Relaxed point defects in ZrPd2Lu (Pmmn)

Each is one defect in a periodic cell, named by the atoms that it adds and removes. Nearby atoms may have rearranged, and its site needn't be the most stable one. Unless it was free, the lattice is the bulk crystal's, which may come from another functional.

One interstitial H atom (HLu4Pd8Zr4), relaxed in r2SCAN with the lattice free:
17
Lattice="-0.0126 -4.4146 10.2772 -3.5004 -0.0098 10.2772 0 0.0002 -20.5545" pbc="T T T"
Lu -0.021 -2.209 -14.259
Pd -1.765 -0.006 -13.618
Zr -1.754 -2.35 -9.138
Pd -0.23 -0.067 -8.595
Pd -0.021 -2.209 -6.774
Lu -1.765 -0.007 -6.181
Lu -0.021 -2.209 -3.891
Pd -1.765 -0.007 -3.308
Pd -2.07 -2.202 -1.559
Zr -0.068 -4.185 -1.004
H -0.021 -2.209 -0.016
Zr -1.788 -2.078 1.14
Pd -3.312 -4.361 1.682
Pd -0.021 -2.209 3.43
Lu -1.765 -0.007 4.002
Pd -1.472 -2.226 8.718
Zr -3.474 -0.243 9.273
